Relaxed structures: Mg2LiInSe4

In Mg2LiInSe4, every In atom was replaced by Al or Tl. Each began in the structure of Mg2LiInSe4, and the atoms and the lattice relaxed within its symmetry.

Mg2LiInSe4 (Cm), relaxed in r2SCAN:
{"group": "Cm", "cell": {"a": 15.458, "b": 4.212, "c": 7.325, "beta": 118.05}, "sites": [["In", "2a", 0.4826, 0, 0.5193], ["Li", "2a", 0.4942, 0.5, 0.9999], ["Mg", "2a", 0.2364, 0.5, 0.0964], ["Mg", "2a", 0.2369, 0, 0.5783], ["Se", "2a", 0.1758, 0.5, 0.6969], ["Se", "2a", 0.1783, 0, 0.1937], ["Se", "2a", 0.4239, 0, 0.7899], ["Se", "2a", 0.4288, 0.5, 0.2729]]}

Mg2LiAlSe4 (Cm), relaxed in PBEsol:
{"group": "Cm", "cell": {"a": 15.005, "b": 4.069, "c": 7.258, "beta": 117.6}, "sites": [["Al", "2a", 0.4861, 0, 0.5266], ["Li", "2a", 0.4888, 0.5, 0.9951], ["Mg", "2a", 0.2338, 0, 0.5691], ["Mg", "2a", 0.2415, 0.5, 0.0999], ["Se", "2a", 0.169, 0.5, 0.6949], ["Se", "2a", 0.1734, 0, 0.1864], ["Se", "2a", 0.4251, 0, 0.7714], ["Se", "2a", 0.4391, 0.5, 0.3039]]}

Mg2LiTlSe4 (Cm), relaxed in PBEsol:
{"group": "Cm", "cell": {"a": 15.498, "b": 4.24, "c": 7.28, "beta": 117.86}, "sites": [["Li", "2a", 0.4968, 0.5, 0.9938], ["Mg", "2a", 0.2358, 0, 0.8934], ["Mg", "2a", 0.2371, 0.5, 0.3773], ["Se", "2a", 0.1779, 0.5, 0.6584], ["Se", "2a", 0.1787, 0, 0.1657], ["Se", "2a", 0.4225, 0, 0.0432], ["Se", "2a", 0.4273, 0.5, 0.5939], ["Tl", "2a", 0.4806, 0, 0.4407]]}
